Relaxed point defects in Sr3Al2O5Te (P4/mmm)

Each is one defect in a periodic cell, named by the atoms that it adds and removes. Nearby atoms may have rearranged, and its site needn't be the most stable one. Unless it was free, the lattice is the bulk crystal's, which may come from another functional.

One interstitial H atom (Al16HO40Sr24Te8, charge +1), loosely relaxed in r2SCAN:
89
Lattice="7.6585 7.6585 0 -7.6585 7.6585 0 0 0 11.3313" pbc="T T T"
Sr -1.918 1.926 0
Sr 1.91 1.919 0.001
O -3.834 3.836 0
O -0.001 3.835 0
O 3.838 3.837 0
Sr -1.918 5.747 0
Sr -5.745 5.751 -0.001
Sr 1.909 5.754 0
Sr 5.738 5.752 -0.001
O -3.824 7.668 0
O -0.014 7.672 0
O 3.833 7.663 -0.001
O 7.646 7.659 0
Sr -1.921 9.579 -0.001
Sr 1.912 9.581 -0.001
O -0.018 11.494 -0.001
Al -0.007 0.007 1.768
Al -3.832 3.835 1.774
Al -0.005 3.835 1.773
Al 3.823 3.836 1.774
Al -3.829 7.662 1.769
Al -0.008 7.663 1.769
Al 3.829 7.666 1.769
Al -0.002 11.493 1.773
O -0.005 1.917 2.063
O -1.918 3.835 2.069
O 1.913 3.835 2.071
O -3.831 5.75 2.063
O -0.006 5.752 2.061
O 3.825 5.751 2.069
O -5.747 7.661 2.051
O -1.919 7.668 2.068
O 1.91 7.668 2.05
O 5.74 7.664 2.066
O -3.831 9.579 2.068
O -0.005 9.579 2.069
O 3.827 9.577 2.064
O -1.919 11.493 2.096
O 1.909 11.494 2.07
O -0.004 13.408 2.069
Sr -1.917 1.921 3.697
Sr -5.734 5.77 3.678
Sr -1.917 5.754 3.694
Sr 1.896 5.775 3.672
Sr 5.738 5.775 3.671
Sr -5.758 9.554 3.673
Sr -1.917 9.553 3.674
Sr 1.921 9.562 3.678
Te 0.049 3.832 5.67
Te 3.746 3.826 5.666
Te 3.823 7.641 5.666
Te -3.834 7.681 5.666
Te -0.011 7.678 5.667
H -1.93 11.495 5.666
Te 0.072 11.49 5.665
Te 3.776 11.492 5.667
Te 0.001 15.308 5.666
Sr -1.915 1.92 7.634
Sr -1.917 5.752 7.636
Sr -5.731 5.771 7.654
Sr 1.897 5.776 7.659
Sr 5.741 5.776 7.661
Sr -5.757 9.555 7.657
Sr -1.917 9.554 7.657
Sr 1.921 9.559 7.653
O -1.919 11.493 9.235
O -0.004 1.917 9.268
O -1.917 3.834 9.262
O 1.913 3.835 9.26
O -3.83 5.751 9.268
O -0.006 5.752 9.27
O 3.826 5.751 9.261
O -5.747 7.662 9.28
O -1.918 7.666 9.262
O 1.91 7.668 9.282
O 5.741 7.664 9.265
O -3.831 9.579 9.262
O -0.005 9.579 9.262
O 3.828 9.577 9.266
O 1.91 11.493 9.26
O -0.003 13.408 9.262
Al -0.007 0.007 9.562
Al -3.831 3.835 9.558
Al -0.004 3.835 9.558
Al 3.824 3.836 9.558
Al -3.829 7.662 9.562
Al -0.008 7.663 9.562
Al 3.829 7.667 9.561
Al -0.002 11.493 9.557

One interstitial H atom (Al16HO40Sr24Te8, charge -1), loosely relaxed in r2SCAN:
89
Lattice="7.6585 7.6585 0 -7.6585 7.6585 0 0 0 11.3313" pbc="T T T"
O -0.022 3.825 0.031
O 3.808 3.925 0.004
Sr 1.888 5.736 0.008
Sr 5.726 5.741 0.007
Sr -5.742 5.765 0.028
Sr -1.958 5.764 0.027
O -3.849 7.657 0.004
O 0.075 7.656 0.001
O 7.54 7.657 0
Sr -5.743 9.549 0.028
Sr -1.957 9.55 0.027
Sr 1.888 9.577 0.008
Sr 5.726 9.573 0.007
O 3.808 11.388 0.004
O -0.021 11.489 0.032
Al -0.022 3.827 1.811
Al 3.808 3.853 1.773
Al -3.851 7.656 1.82
Al 0.002 7.657 1.768
Al 3.806 7.656 1.78
Al 7.611 7.657 1.768
Al -0.022 11.487 1.811
Al 3.808 11.46 1.773
O -3.85 5.672 1.949
O -5.836 7.657 1.946
O -1.866 7.657 1.949
O -3.85 9.642 1.948
O -0.026 1.912 2.098
O -1.933 3.823 2.098
O 1.89 3.83 2.097
O -0.02 5.74 2.096
O 3.807 5.754 2.089
O 1.902 7.656 2.085
O 5.71 7.656 2.087
O -0.019 9.573 2.096
O 3.807 9.559 2.088
O -1.933 11.49 2.097
O 1.89 11.483 2.098
O -0.026 13.401 2.098
H -3.85 7.656 3.479
Sr 1.884 5.739 3.715
Sr 5.726 5.735 3.717
Sr -5.695 5.816 3.676
Sr -2.011 5.816 3.678
Sr -5.692 9.499 3.676
Sr -2.012 9.499 3.677
Sr 1.886 9.573 3.715
Sr 5.725 9.577 3.717
Te -3.845 3.849 5.648
Te -0.03 3.827 5.644
Te -3.846 11.468 5.646
Te -0.03 11.492 5.645
Te -0.043 7.653 5.667
Te 3.809 7.661 5.685
Te -0.001 15.312 5.668
Te -3.861 7.646 6.16
Sr 1.885 5.734 7.627
Sr 5.728 5.731 7.625
Sr 1.886 9.577 7.627
Sr 5.727 9.58 7.625
Sr 1.873 1.938 7.679
Sr -1.915 5.714 7.679
Sr -1.91 9.604 7.682
Sr 1.872 13.378 7.679
O 3.807 5.748 9.232
O 1.898 7.656 9.232
O 5.716 7.656 9.23
O 3.807 9.566 9.232
O -0.035 1.919 9.286
O -1.931 3.812 9.29
O 1.888 3.842 9.29
O -3.85 5.707 9.331
O -0.01 5.735 9.288
O -5.798 7.657 9.331
O -1.902 7.657 9.328
O -3.85 9.607 9.332
O -0.007 9.578 9.29
O -1.931 11.503 9.292
O 1.888 11.472 9.289
O -0.034 13.395 9.286
Al -3.851 7.657 9.532
Al 3.807 7.657 9.537
Al -0.022 3.827 9.591
Al 3.808 3.843 9.574
Al -0.008 7.656 9.57
Al 7.624 7.657 9.57
Al -0.022 11.487 9.591
Al 3.808 11.471 9.574
O 3.806 7.657 11.324
